Relaxed point defects in CsDyMgSe3 (Cmcm)

Each is one defect in a periodic cell, named by the atoms that it adds and removes. Nearby atoms may have rearranged, and its site needn't be the most stable one. Unless it was free, the lattice is the bulk crystal's, which may come from another functional.

Cs in place of one Se atom (Cs9Dy8Mg8Se23, charge +2, atomic moments summing to 0.3 μB), loosely relaxed in r2SCAN+rVV10:
48
Lattice="6.3319 7.8967 0 4.2213 0 11.0918 10.5532 -7.8967 0" pbc="T T T"
Dy 4.205 -0.078 0.033
Dy 12.816 0.356 0.047
Dy 6.371 7.834 0.01
Dy 8.259 0.288 0.053
Se 6.472 -1.855 0.594
Se 14.61 -1.789 0.561
Se 8.422 5.977 0.605
Mg 14.751 -0.557 2.749
Mg 10.568 -0.477 2.712
Cs 6.289 3.791 2.748
Se 10.558 -7.03 2.777
Mg 2.08 -0.676 2.813
Mg 6.361 -0.689 2.83
Se 4.225 0.752 2.796
Se 8.403 0.901 2.824
Se 12.683 0.976 2.825
Cs 10.529 3.826 2.843
Cs 12.803 -4.204 3.104
Cs 8.413 -4.126 3.192
Se 10.605 -1.822 4.878
Se 14.748 -1.798 4.902
Se 6.351 -1.921 5.028
Se 8.383 5.984 5.013
Dy 4.224 -0.106 5.555
Dy 8.462 -0.018 5.57
Dy 16.857 -0.016 5.575
Dy 12.654 0.059 5.593
Se 12.632 -6.113 6.12
Se 6.337 1.806 6.071
Se 10.548 1.873 6.152
Se 14.786 1.872 6.22
Cs 14.772 -3.85 7.553
Cs 10.533 -3.752 8.285
Se 8.442 -0.857 8.34
Mg 6.332 0.638 8.307
Mg 10.524 0.642 8.341
Mg 19.013 0.579 8.321
Cs 8.419 4.115 8.254
Cs 12.652 4.117 8.326
Se 10.564 7.022 8.345
Se 12.679 -0.833 8.442
Mg 14.762 0.664 8.415
Se 16.84 -0.843 8.462
Se 12.781 -5.905 10.447
Se 6.354 1.832 10.536
Se 10.429 1.961 10.516
Se 14.752 1.912 10.615
Cs 14.94 -3.209 11.055

Cs in place of one Dy atom (Cs9Dy7Mg8Se24, charge -1, atomic moments summing to 0.6 μB), relaxed in r2SCAN+rVV10:
48
Lattice="6.3319 7.8967 0 4.2213 0 11.0918 10.5532 -7.8967 0" pbc="T T T"
Dy 12.598 -0.021 0.033
Se 6.38 -1.872 0.558
Se 10.47 -1.907 0.604
Se 14.38 -2.074 0.748
Se 8.862 5.847 0.695
Cs 8.425 -4.156 2.748
Mg 2.116 -0.61 2.744
Mg 6.337 -0.605 2.744
Se 4.245 0.913 2.701
Cs 6.344 3.839 2.728
Mg 14.754 -0.68 2.819
Mg 10.537 -0.644 2.787
Se 12.64 0.84 2.813
Se 8.453 0.882 2.753
Cs 12.582 -4.18 2.943
Cs 10.63 3.758 2.93
Se 16.848 0.844 3.04
Se 6.368 -1.843 4.916
Se 8.463 6.036 4.933
Se 10.528 -1.87 4.97
Se 14.741 -1.915 5.041
Dy 8.435 0.029 5.523
Dy 4.22 0.072 5.459
Dy 16.888 -0.06 5.62
Dy 12.672 -0.02 5.56
Se 6.365 1.924 6.047
Se 12.644 -6.026 6.15
Se 10.579 1.879 6.115
Se 14.741 1.854 6.165
Se 4.258 -0.847 8.03
Cs 10.484 -3.755 8.17
Cs 8.512 4.179 8.151
Se 12.656 -0.869 8.331
Se 8.466 -0.831 8.271
Mg 14.773 0.615 8.338
Mg 18.998 0.617 8.337
Mg 6.344 0.683 8.267
Mg 10.57 0.652 8.297
Cs 12.687 4.161 8.327
Cs 14.764 -3.83 8.368
Se 16.865 -0.901 8.381
Se 6.697 2.066 10.345
Se 12.274 -5.856 10.398
Se 10.635 1.917 10.479
Se 14.73 1.885 10.522
Dy 8.507 0.037 11.048
Dy 12.666 0.009 11.087
Cs 10.554 7.861 11.086

Dy in place of one Se atom (Cs8Dy9Mg8Se23, charge +1, atomic moments summing to 1.2 μB), loosely relaxed in r2SCAN+rVV10:
48
Lattice="6.3319 7.8967 0 4.2213 0 11.0918 10.5532 -7.8967 0" pbc="T T T"
Dy 8.384 -0.16 0.011
Dy 4.227 -0.093 0.014
Dy 12.66 -0.282 0.074
Se 14.758 -2.056 0.733
Se 6.278 -1.976 0.666
Se 8.523 5.938 0.684
Se 10.563 -2.322 0.751
Dy 10.591 -5.467 1.197
Mg 1.729 -0.135 2.618
Mg 15.164 -0.189 2.651
Se 12.64 0.753 2.749
Se 4.209 0.945 2.682
Mg 10.562 -0.793 2.828
Mg 6.275 -0.608 2.797
Se 8.48 0.722 2.755
Cs 6.452 3.799 2.84
Cs 10.47 3.773 2.869
Cs 8.111 -4.005 3.325
Cs 13.013 -3.866 3.305
Se 8.337 6.286 4.776
Se 14.923 -1.625 4.891
Se 6.233 -1.781 5.03
Se 10.568 -1.884 5.094
Dy 4.136 0.103 5.404
Dy 8.444 0.026 5.546
Dy 12.703 0.037 5.53
Dy 16.9 0.198 5.587
Se 6.336 1.918 6.089
Se 10.565 1.886 6.149
Se 12.678 -5.877 6.233
Se 14.733 1.96 6.287
Cs 14.856 -3.712 8.072
Se 10.51 6.966 8.129
Mg 6.265 0.568 8.208
Se 12.672 -0.922 8.325
Se 8.41 -0.846 8.319
Se 16.943 -0.823 8.328
Mg 10.565 0.583 8.309
Mg 19.051 0.644 8.328
Cs 8.423 4.035 8.278
Mg 14.769 0.575 8.391
Cs 10.518 -3.829 8.536
Cs 12.673 4.044 8.456
Se 6.228 1.776 10.447
Se 10.588 1.755 10.542
Se 12.701 -6.203 10.631
Se 14.799 1.609 10.671
Dy 10.556 7.32 10.9

Dy in place of one Se atom (Cs8Dy9Mg8Se23, charge +3), loosely relaxed in r2SCAN+rVV10:
48
Lattice="6.3319 7.8967 0 4.2213 0 11.0918 10.5532 -7.8967 0" pbc="T T T"
Dy 0.152 0.025 0.046
Dy 4.156 0.081 0.039
Dy 12.827 0.296 0.001
Dy 8.413 0.55 0.186
Se 14.765 -1.682 0.461
Se 8.482 6.045 0.615
Se 6.5 -1.873 0.675
Mg 10.421 -0.956 2.444
Mg 14.807 -0.621 2.731
Se 12.558 0.724 2.744
Se 10.58 -7.03 2.803
Cs 12.792 -4.163 2.769
Mg 2.14 -0.654 2.846
Se 4.295 0.78 2.797
Cs 6.351 3.804 2.796
Mg 6.43 -0.627 2.93
Se 8.515 0.883 2.896
Cs 10.576 3.792 2.987
Cs 8.321 -4.297 3.352
Se 10.577 -1.971 4.832
Se 14.806 -1.888 4.895
Se 8.45 6.014 5.039
Se 6.377 -1.904 5.083
Dy 12.627 -0.124 5.406
Dy 8.556 -0.072 5.619
Dy 4.265 -0.029 5.58
Dy 16.906 -0.024 5.566
Se 12.684 -6.01 6.051
Se 6.46 1.801 6.06
Se 10.684 1.734 6.243
Se 14.672 1.691 6.226
Cs 15.055 -3.832 7.71
Cs 10.369 -3.844 7.864
Mg 12.737 -7.126 8.281
Mg 6.418 0.681 8.309
Cs 8.523 4.164 8.276
Cs 12.616 4.166 8.34
Se 8.493 -0.881 8.419
Se 4.25 -0.715 8.376
Se 16.97 -0.747 8.435
Mg 10.613 0.54 8.429
Mg 14.785 0.562 8.435
Se 12.763 -1.07 8.701
Se 12.766 -5.673 10.496
Se 6.378 1.96 10.508
Se 10.47 1.982 10.521
Se 14.846 2.007 10.525
Dy 12.999 -2.865 10.809

Dy in place of one Se atom (Cs8Dy9Mg8Se23, charge +5), loosely relaxed in r2SCAN+rVV10:
48
Lattice="6.3319 7.8967 0 4.2213 0 11.0918 10.5532 -7.8967 0" pbc="T T T"
Dy 8.041 -0.116 0.041
Dy 4.194 0.094 0.003
Dy 12.898 0.389 0.181
Se 10.616 -1.53 0.463
Se 8.346 6.223 0.48
Se 6.126 -1.904 0.618
Se 14.704 -1.75 0.662
Se 10.489 -6.927 2.74
Mg 2.08 -0.544 2.726
Se 8.392 0.856 2.677
Se 4.158 0.96 2.743
Mg 6.218 -0.587 2.82
Mg 10.53 -0.506 2.832
Se 12.639 1.015 2.83
Cs 6.354 3.844 2.768
Mg 14.735 -0.504 2.931
Cs 8.392 -3.978 3.039
Cs 10.441 3.911 2.964
Cs 12.674 -4.057 3.28
Se 8.38 6.157 4.93
Se 6.267 -1.766 5.027
Se 10.531 -1.758 4.986
Se 14.761 -1.713 5.111
Dy 16.912 0.133 5.424
Dy 4.184 0.1 5.51
Dy 8.373 0.096 5.526
Dy 12.559 0.127 5.596
Se 6.277 2.015 6.011
Se 10.539 1.965 6.037
Se 12.556 -5.971 6.166
Se 14.789 1.883 6.332
Cs 8.654 4.19 7.757
Cs 14.526 -3.81 7.862
Mg 14.761 0.099 8.014
Cs 10.396 -3.631 8.179
Mg 6.309 0.843 8.212
Cs 12.644 4.273 8.247
Se 8.378 -0.63 8.321
Mg 19.006 0.741 8.339
Mg 10.477 0.836 8.287
Se 12.51 -0.811 8.389
Se 4.227 -0.659 8.36
Se 16.984 -0.929 8.567
Se 12.676 -5.767 10.476
Dy 16.852 -2.968 10.509
Se 10.552 1.975 10.535
Se 6.308 2.191 10.462
Dy 14.818 -7.685 11.061

Dy in place of one Se atom (Cs8Dy9Mg8Se23, charge -1, atomic moments summing to 1.3 μB), relaxed in r2SCAN+rVV10:
48
Lattice="6.3319 7.8967 0 4.2213 0 11.0918 10.5532 -7.8967 0" pbc="T T T"
Dy 12.667 -0.221 0.012
Dy 4.193 -0.078 0.047
Dy 8.441 -0.131 0.001
Se 6.315 -1.95 0.635
Se 8.588 5.828 0.608
Se 10.525 -2.147 0.668
Se 14.67 -2.103 0.66
Dy 10.57 -5.756 1.518
Mg 1.852 -0.31 2.615
Mg 15.036 -0.307 2.648
Se 12.562 0.773 2.741
Se 4.287 0.906 2.733
Mg 10.531 -0.779 2.806
Mg 6.324 -0.633 2.792
Se 8.469 0.775 2.769
Cs 6.403 3.836 2.861
Cs 10.485 3.792 2.861
Cs 8.16 -4.081 3.176
Cs 12.963 -3.957 3.218
Se 14.886 -1.646 4.946
Se 8.361 6.233 4.859
Se 6.284 -1.812 5.023
Se 10.55 -1.87 5.079
Dy 16.903 0.376 5.231
Dy 12.697 0.033 5.495
Dy 4.148 0.051 5.464
Dy 8.441 0.028 5.567
Se 6.342 1.9 6.146
Se 12.729 -5.877 6.245
Se 10.548 1.895 6.159
Se 14.693 1.987 6.239
Cs 14.84 -3.722 8.208
Se 10.537 6.979 8.192
Se 12.669 -0.896 8.307
Se 8.419 -0.843 8.33
Se 16.93 -0.794 8.265
Mg 6.266 0.597 8.312
Mg 10.563 0.6 8.321
Mg 14.796 0.588 8.32
Mg 19.039 0.626 8.341
Cs 8.406 4.095 8.342
Cs 10.535 -3.829 8.47
Cs 12.66 4.075 8.452
Se 6.253 1.815 10.537
Se 10.578 1.77 10.545
Se 12.715 -6.143 10.628
Se 14.788 1.699 10.59
Dy 10.555 7.391 11.053

Dy in place of one Se atom (Cs8Dy9Mg8Se23, charge -3), relaxed in r2SCAN+rVV10:
48
Lattice="6.3319 7.8967 0 4.2213 0 11.0918 10.5532 -7.8967 0" pbc="T T T"
Dy 12.673 -0.238 0.022
Dy 4.197 -0.085 0.044
Se 6.336 -1.969 0.634
Se 8.609 5.795 0.614
Se 10.508 -2.155 0.696
Se 14.644 -2.169 0.666
Dy 10.561 -5.778 1.582
Mg 15.068 -0.281 2.606
Mg 1.817 -0.243 2.592
Se 12.554 0.805 2.732
Se 4.311 0.941 2.7
Mg 10.535 -0.751 2.804
Mg 6.326 -0.614 2.763
Se 8.469 0.801 2.76
Cs 10.492 3.824 2.875
Cs 6.396 3.89 2.888
Cs 8.185 -4.073 3.181
Cs 12.931 -3.955 3.227
Se 8.359 6.276 4.837
Se 14.895 -1.606 4.918
Se 6.269 -1.779 4.994
Se 10.551 -1.851 5.07
Dy 16.9 0.503 5.086
Dy 4.12 0.101 5.434
Dy 12.719 0.047 5.468
Dy 8.441 0.041 5.561
Se 6.349 1.928 6.177
Se 10.55 1.919 6.169
Se 12.719 -5.849 6.307
Se 14.685 2.019 6.275
Se 10.537 6.975 8.148
Cs 14.822 -3.774 8.335
Se 8.428 -0.865 8.304
Se 12.678 -0.918 8.29
Se 16.913 -0.875 8.316
Mg 6.267 0.572 8.315
Mg 10.577 0.577 8.302
Mg 14.825 0.557 8.307
Mg 18.998 0.572 8.346
Cs 8.422 4.073 8.404
Cs 10.544 -3.853 8.503
Cs 12.652 4.054 8.491
Se 10.588 1.769 10.503
Se 6.232 1.74 10.562
Se 14.785 1.713 10.558
Se 12.731 -6.214 10.651
Dy 10.541 7.304 11.027
Dy 12.683 -0.14 11.082

Dy in place of one Se atom (Cs8Dy9Mg8Se23, charge +2, atomic moments summing to 0.7 μB), loosely relaxed in r2SCAN+rVV10:
48
Lattice="6.3319 7.8967 0 4.2213 0 11.0918 10.5532 -7.8967 0" pbc="T T T"
Dy 4.19 0.06 0.028
Dy 12.77 0.273 0.031
Dy 0.128 0.053 0.051
Dy 8.426 0.504 0.132
Se 14.765 -1.682 0.478
Se 6.492 -1.853 0.644
Se 8.465 6.055 0.609
Mg 10.436 -1.023 2.401
Mg 14.799 -0.61 2.745
Se 10.585 -7.031 2.818
Cs 12.768 -4.153 2.758
Mg 2.137 -0.658 2.842
Se 12.563 0.71 2.783
Se 4.288 0.776 2.799
Cs 6.357 3.794 2.778
Mg 6.439 -0.636 2.894
Se 8.531 0.857 2.876
Cs 10.594 3.782 2.931
Cs 8.312 -4.311 3.36
Se 10.568 -1.966 4.856
Se 14.819 -1.9 4.896
Se 8.46 6.008 5.037
Se 6.37 -1.898 5.069
Dy 12.629 -0.144 5.472
Dy 8.558 -0.059 5.587
Dy 4.27 -0.027 5.58
Dy 16.904 -0.029 5.583
Se 12.684 -6.023 6.066
Se 6.452 1.816 6.067
Se 14.692 1.703 6.227
Se 10.672 1.755 6.221
Cs 15.018 -3.83 7.725
Cs 10.412 -3.819 7.92
Mg 12.721 -7.125 8.315
Mg 6.415 0.678 8.311
Cs 8.506 4.173 8.291
Cs 12.625 4.163 8.334
Se 8.484 -0.877 8.395
Se 16.958 -0.758 8.439
Se 4.244 -0.72 8.38
Mg 10.611 0.555 8.414
Mg 14.773 0.579 8.446
Se 12.742 -1.016 8.62
Se 12.744 -5.691 10.516
Se 6.38 1.952 10.507
Se 10.448 1.987 10.505
Se 14.855 2.046 10.518
Dy 13.137 -2.833 10.9

Dy in place of one Se atom (Cs8Dy9Mg8Se23, charge +4, atomic moments summing to 0.4 μB), loosely relaxed in r2SCAN+rVV10:
48
Lattice="6.3319 7.8967 0 4.2213 0 11.0918 10.5532 -7.8967 0" pbc="T T T"
Dy 8.149 -0.082 0.036
Dy 4.228 0.1 0.012
Dy 12.716 0.463 0.105
Se 8.349 6.26 0.478
Se 6.188 -1.877 0.618
Se 10.611 -1.688 0.565
Se 14.666 -1.696 0.557
Mg 2.06 -0.522 2.735
Se 8.427 0.851 2.704
Cs 6.348 3.851 2.716
Se 10.468 -6.943 2.761
Mg 6.245 -0.571 2.822
Mg 14.699 -0.497 2.825
Se 4.166 0.959 2.756
Se 12.62 1.018 2.814
Mg 10.563 -0.534 2.871
Cs 8.397 -3.99 3.018
Cs 10.452 3.913 2.953
Cs 12.609 -4.102 3.245
Se 14.737 -1.799 4.932
Se 8.381 6.139 4.917
Se 6.271 -1.766 5.025
Se 10.545 -1.785 5.027
Dy 16.821 0.041 5.495
Dy 4.171 0.097 5.522
Dy 8.405 0.082 5.537
Dy 12.662 0.074 5.635
Se 6.29 2.001 6.003
Se 10.586 1.919 6.051
Se 12.515 -6.031 6.152
Se 14.786 1.872 6.32
Cs 8.687 4.166 7.739
Cs 14.491 -3.782 7.778
Cs 10.43 -3.628 8.22
Mg 6.307 0.842 8.215
Se 8.387 -0.632 8.331
Mg 18.949 0.683 8.342
Mg 10.533 0.781 8.295
Cs 12.652 4.276 8.26
Se 12.622 -0.787 8.39
Se 4.221 -0.659 8.358
Se 16.882 -0.958 8.485
Mg 14.765 0.587 8.471
Dy 16.843 -2.952 10.447
Se 12.645 -5.779 10.451
Se 10.588 1.972 10.522
Se 6.32 2.183 10.451
Dy 14.779 -7.657 11.069

Dy in place of one Se atom (Cs8Dy9Mg8Se23, charge -2, atomic moments summing to 0.7 μB), loosely relaxed in r2SCAN+rVV10:
48
Lattice="6.3319 7.8967 0 4.2213 0 11.0918 10.5532 -7.8967 0" pbc="T T T"
Dy 12.643 -0.239 -0.001
Dy 4.231 -0.083 0.035
Se 6.33 -1.969 0.642
Se 8.599 5.833 0.622
Se 10.507 -2.171 0.688
Se 14.664 -2.125 0.672
Dy 10.557 -5.766 1.559
Mg 1.882 -0.301 2.612
Mg 15.006 -0.321 2.634
Se 12.542 0.782 2.731
Se 4.31 0.927 2.724
Mg 10.517 -0.767 2.8
Mg 6.334 -0.62 2.777
Se 8.468 0.803 2.761
Cs 10.489 3.812 2.875
Cs 6.406 3.872 2.877
Cs 8.148 -4.061 3.16
Cs 12.943 -3.945 3.219
Se 14.888 -1.639 4.942
Se 8.375 6.256 4.867
Se 6.275 -1.793 5.008
Se 10.542 -1.864 5.068
Dy 16.897 0.437 5.108
Dy 12.705 0.041 5.476
Dy 4.145 0.085 5.461
Dy 8.442 0.041 5.558
Se 6.349 1.922 6.179
Se 10.549 1.91 6.162
Se 14.7 2 6.232
Se 12.708 -5.867 6.27
Se 10.535 6.975 8.188
Cs 14.827 -3.757 8.283
Se 12.674 -0.913 8.289
Se 8.428 -0.85 8.318
Se 16.917 -0.845 8.282
Mg 6.269 0.584 8.324
Mg 10.579 0.59 8.307
Mg 14.811 0.569 8.292
Mg 19.007 0.592 8.341
Cs 8.424 4.068 8.406
Cs 10.533 -3.844 8.493
Cs 12.664 4.057 8.474
Se 14.786 1.716 10.548
Se 10.591 1.783 10.514
Se 12.714 -6.176 10.646
Se 6.253 1.773 10.573
Dy 10.549 7.383 11.047
Dy 12.68 -0.133 11.085

Dy in place of one Cs atom (Cs7Dy9Mg8Se24, charge +2), relaxed in r2SCAN+rVV10:
48
Lattice="6.3319 7.8967 0 4.2213 0 11.0918 10.5532 -7.8967 0" pbc="T T T"
Dy 12.656 -0.067 0.009
Se 14.788 -1.953 0.553
Se 10.523 -1.934 0.572
Se 6.219 -1.94 0.781
Se 8.584 5.921 0.778
Cs 8.382 -4.166 2.772
Cs 12.633 -4.155 2.764
Mg 10.574 -0.705 2.773
Mg 14.702 -0.745 2.767
Mg 1.911 -0.417 2.777
Mg 6.572 -0.341 2.759
Se 4.22 0.678 2.768
Se 12.647 0.79 2.769
Se 16.717 0.867 2.762
Se 8.643 1.001 2.773
Cs 6.314 3.738 2.768
Dy 10.585 5.39 2.772
Se 6.227 -1.921 4.757
Se 8.589 5.911 4.762
Se 14.772 -1.961 4.974
Se 10.511 -1.925 4.981
Dy 12.65 -0.065 5.533
Dy 8.564 0.053 5.548
Dy 4.225 0.038 5.614
Dy 16.778 -0.048 5.562
Se 12.626 -6.122 6.057
Se 6.348 1.818 6.095
Se 14.761 1.803 6.112
Se 10.596 1.864 6.159
Cs 10.553 -3.84 8.267
Cs 14.753 -3.837 8.316
Se 8.444 -0.876 8.307
Se 16.887 -0.932 8.285
Mg 6.331 0.611 8.316
Mg 10.593 0.603 8.336
Mg 14.782 0.574 8.313
Mg 18.958 0.58 8.291
Cs 12.686 4.049 8.33
Se 10.56 7 8.311
Se 12.663 -0.906 8.353
Cs 8.448 4.048 8.369
Se 12.647 -6.076 10.479
Se 14.814 1.833 10.494
Se 6.299 1.786 10.555
Se 10.582 1.795 10.574
Dy 8.443 0.03 11.01
Dy 12.785 0.014 11.075
Dy 20.996 -0.016 11.071

Dy in place of one Cs atom (Cs7Dy9Mg8Se24, charge +1, atomic moments summing to 0.7 μB), loosely relaxed in r2SCAN+rVV10:
48
Lattice="6.3319 7.8967 0 4.2213 0 11.0918 10.5532 -7.8967 0" pbc="T T T"
Dy 12.658 -0.061 0.006
Dy 4.212 -0.038 0.016
Se 14.772 -1.952 0.563
Se 10.535 -1.933 0.58
Se 8.443 5.935 0.733
Se 6.342 -1.922 0.753
Dy 4.248 -2.371 2.662
Cs 8.359 -4.159 2.775
Cs 12.635 -4.158 2.753
Mg 10.575 -0.694 2.773
Mg 14.707 -0.735 2.768
Mg 1.899 -0.392 2.755
Mg 6.591 -0.337 2.773
Se 4.225 0.724 2.799
Se 12.651 0.793 2.773
Se 16.711 0.893 2.758
Se 8.649 1.01 2.783
Cs 6.333 3.74 2.76
Se 6.26 -1.901 4.78
Se 8.55 5.956 4.763
Se 14.768 -1.961 4.97
Se 10.523 -1.936 4.97
Dy 12.645 -0.06 5.54
Dy 16.809 -0.068 5.549
Dy 4.234 0.032 5.586
Dy 8.534 0.007 5.567
Se 12.624 -6.115 6.073
Se 6.36 1.818 6.114
Se 14.769 1.793 6.118
Se 10.582 1.831 6.169
Cs 14.756 -3.854 8.324
Cs 10.551 -3.848 8.283
Se 8.437 -0.906 8.327
Se 12.656 -0.915 8.347
Se 16.895 -0.939 8.285
Mg 6.341 0.595 8.327
Mg 14.782 0.554 8.311
Mg 18.977 0.566 8.292
Cs 12.675 4.042 8.317
Se 10.566 6.983 8.302
Mg 10.564 0.582 8.353
Cs 8.452 4.029 8.383
Se 12.65 -6.087 10.474
Se 6.301 1.799 10.54
Se 14.817 1.83 10.478
Se 10.571 1.806 10.563
Dy 12.759 0.014 11.081
Dy 21.032 -0.041 11.064

Dy in place of one Mg atom (Cs8Dy9Mg7Se24, charge +1), loosely relaxed in r2SCAN+rVV10:
48
Lattice="6.3319 7.8967 0 4.2213 0 11.0918 10.5532 -7.8967 0" pbc="T T T"
Dy 4.193 0.008 0.004
Se 10.552 -1.913 0.51
Se 6.313 -1.889 0.554
Se 14.788 -1.898 0.564
Se 8.441 6.01 0.566
Se 10.57 -7.061 2.774
Cs 12.698 -4.162 2.77
Cs 8.48 -4.109 2.768
Mg 2.108 -0.666 2.772
Mg 6.262 -0.706 2.77
Mg 14.846 -0.703 2.773
Dy 10.554 -0.506 2.778
Se 4.207 0.827 2.771
Se 8.256 0.907 2.768
Se 12.846 0.908 2.777
Cs 6.296 3.81 2.773
Cs 10.533 3.816 2.766
Se 6.314 -1.907 4.976
Se 10.563 -1.921 5.041
Se 14.793 -1.881 4.992
Se 8.436 6.012 4.978
Dy 4.199 -0.011 5.546
Dy 16.914 0.014 5.54
Dy 8.337 -0.005 5.616
Dy 12.77 0.023 5.614
Se 10.547 1.821 6.022
Se 12.671 -6.004 6.109
Se 6.312 1.879 6.123
Se 14.801 1.895 6.17
Cs 14.784 -3.775 8.294
Se 8.42 -0.841 8.319
Se 12.665 -0.829 8.319
Se 16.911 -0.831 8.316
Mg 6.305 0.668 8.335
Mg 10.523 0.654 8.263
Mg 19.028 0.671 8.301
Cs 8.443 4.118 8.29
Cs 12.653 4.111 8.327
Se 10.555 7.054 8.318
Cs 10.556 -3.785 8.372
Mg 14.804 0.659 8.37
Se 12.693 -6.006 10.511
Se 6.33 1.892 10.526
Se 10.529 1.887 10.465
Se 14.779 1.826 10.609
Dy 12.561 0.021 11.025
Dy 16.994 0.005 11.019
Dy 4.244 -0.007 11.09

Mg in place of one Se atom (Cs8Dy8Mg9Se23, charge +2), relaxed in r2SCAN+rVV10:
48
Lattice="6.3319 7.8967 0 4.2213 0 11.0918 10.5532 -7.8967 0" pbc="T T T"
Dy 0.073 0.012 0.027
Dy 4.156 -0.04 0.041
Dy 8.197 0.293 0.065
Dy 12.945 0.495 0.082
Se 14.656 -1.715 0.531
Se 6.391 -1.83 0.566
Se 8.407 5.994 0.608
Mg 10.59 -0.64 2.626
Se 10.549 -7.077 2.821
Mg 2.087 -0.702 2.833
Mg 6.326 -0.711 2.826
Mg 14.767 -0.645 2.795
Se 4.211 0.761 2.811
Se 8.452 0.794 2.806
Se 12.666 0.885 2.839
Cs 6.301 3.758 2.789
Cs 12.728 -4.211 2.881
Cs 8.446 -4.124 2.948
Cs 10.52 3.794 2.863
Se 10.611 -1.892 4.842
Se 6.346 -1.956 5.01
Se 14.752 -1.893 4.965
Se 8.387 5.967 5.038
Dy 4.226 -0.108 5.57
Dy 8.467 -0.09 5.573
Dy 12.663 -0.029 5.593
Dy 16.851 -0.043 5.565
Se 12.617 -6.128 6.133
Se 6.363 1.777 6.066
Se 10.569 1.79 6.166
Se 14.767 1.847 6.161
Cs 14.8 -3.938 7.763
Cs 10.547 -3.751 8.243
Mg 6.348 0.639 8.316
Cs 8.415 4.115 8.262
Cs 12.629 4.117 8.299
Se 8.436 -0.889 8.351
Mg 10.52 0.597 8.361
Mg 19.027 0.605 8.351
Mg 14.758 0.742 8.393
Se 10.564 7.038 8.364
Se 12.744 -0.869 8.498
Se 16.792 -0.835 8.565
Se 12.875 -5.784 10.433
Se 6.339 1.902 10.513
Se 10.404 1.976 10.498
Se 14.755 1.886 10.644
Mg 14.973 -1.87 10.714

Mg in place of one Se atom (Cs8Dy8Mg9Se23, charge +4), loosely relaxed in r2SCAN+rVV10:
48
Lattice="6.3319 7.8967 0 4.2213 0 11.0918 10.5532 -7.8967 0" pbc="T T T"
Dy 4.33 -0.053 0.018
Dy 8.36 -0.027 0.036
Dy 12.596 -0.067 0.089
Se 10.555 -2.089 0.632
Se 14.792 -1.951 0.598
Se 6.3 -1.935 0.638
Se 8.458 5.958 0.574
Mg 2.439 -0.922 2.776
Mg 14.529 -0.827 2.756
Mg 6.327 -0.696 2.835
Se 8.47 0.715 2.796
Se 12.598 0.749 2.805
Se 4.214 0.85 2.77
Cs 10.548 3.649 2.833
Cs 6.423 3.689 2.761
Mg 10.511 -0.811 2.89
Cs 8.26 -4.111 3.228
Cs 12.76 -4.148 3.18
Se 14.917 -1.81 4.922
Se 8.382 6.063 4.994
Se 6.26 -1.862 5.06
Se 10.574 -1.935 5.117
Dy 4.238 0.047 5.525
Dy 8.438 -0.014 5.585
Dy 12.64 -0.002 5.637
Dy 16.917 -0.048 5.836
Se 6.328 1.906 6.106
Se 10.573 1.853 6.121
Se 12.609 -6.022 6.187
Se 14.836 1.812 6.181
Cs 14.771 -3.679 7.737
Mg 6.307 0.721 8.306
Mg 10.56 0.65 8.33
Cs 8.489 4.053 8.262
Cs 12.7 4.078 8.282
Se 10.549 7.041 8.276
Se 12.67 -0.873 8.371
Se 8.387 -0.763 8.38
Mg 14.748 0.637 8.417
Mg 19.044 0.714 8.402
Cs 10.464 -3.75 8.455
Se 16.949 -0.851 8.455
Se 14.791 1.768 10.648
Se 10.56 1.853 10.556
Se 12.796 -6.049 10.745
Se 6.172 1.886 10.654
Dy 10.584 7.561 10.91
Mg 14.766 -4.512 11.06

Mg in place of one Se atom (Cs8Dy8Mg9Se23, charge -2), relaxed in r2SCAN+rVV10:
48
Lattice="6.3319 7.8967 0 4.2213 0 11.0918 10.5532 -7.8967 0" pbc="T T T"
Dy 10.495 -7.822 0.011
Dy 4.262 0.004 0.003
Dy 8.603 0.047 0.032
Dy 12.473 -0.023 0.045
Mg 10.615 -2.467 0.141
Se 6.44 -1.862 0.602
Se 14.766 -1.848 0.595
Se 8.44 6.05 0.575
Mg 10.553 -0.7 2.609
Cs 6.329 3.805 2.703
Cs 10.58 3.789 2.705
Se 10.556 -7.027 2.791
Mg 2.096 -0.632 2.772
Mg 6.392 -0.623 2.785
Mg 14.741 -0.57 2.751
Se 4.243 0.817 2.786
Se 8.431 0.913 2.83
Se 12.662 0.903 2.82
Cs 12.754 -4.151 2.908
Cs 8.432 -4.153 3.022
Se 10.559 -1.83 4.944
Se 14.766 -1.84 4.917
Se 8.453 5.998 4.946
Se 6.34 -1.853 4.998
Dy 8.5 0.042 5.521
Dy 12.618 0.056 5.548
Dy 4.219 -0.022 5.561
Dy 16.871 -0.022 5.597
Se 12.646 -6.038 6.098
Se 6.326 1.862 6.133
Se 10.526 1.97 6.14
Se 14.795 1.818 6.265
Cs 14.724 -3.775 7.862
Se 16.95 -0.889 8.297
Se 8.456 -0.831 8.322
Se 12.578 -0.823 8.281
Mg 6.342 0.635 8.338
Mg 10.552 0.692 8.318
Mg 18.965 0.662 8.333
Se 10.543 7.071 8.331
Cs 10.561 -3.781 8.389
Cs 8.413 4.126 8.431
Cs 12.672 4.113 8.372
Mg 14.774 0.491 8.473
Se 12.616 -5.997 10.509
Se 6.362 1.859 10.53
Se 10.571 1.908 10.52
Se 14.782 2.066 10.461
